Relaxed crystal structures

KAuO2 (Pmna), relaxed in r2SCAN:
{"group": "Pmna", "cell": {"a": 5.682, "b": 5.92, "c": 3.866}, "sites": [["Au", "2a", 0, 0, 0], ["K", "2c", 0.5, 0.5, 0], ["O", "4g", 0.25, 0.1776, 0.25]]}

KAuO2 (P21/c), relaxed in r2SCAN:
{"group": "P2_1/c", "cell": {"a": 5.816, "b": 4.016, "c": 5.574, "beta": 98.82}, "sites": [["Au", "2a", 0, 0, 0], ["K", "2d", 0.5, 0, 0.5], ["O", "4e", 0.1721, 0.3269, 0.2388]]}
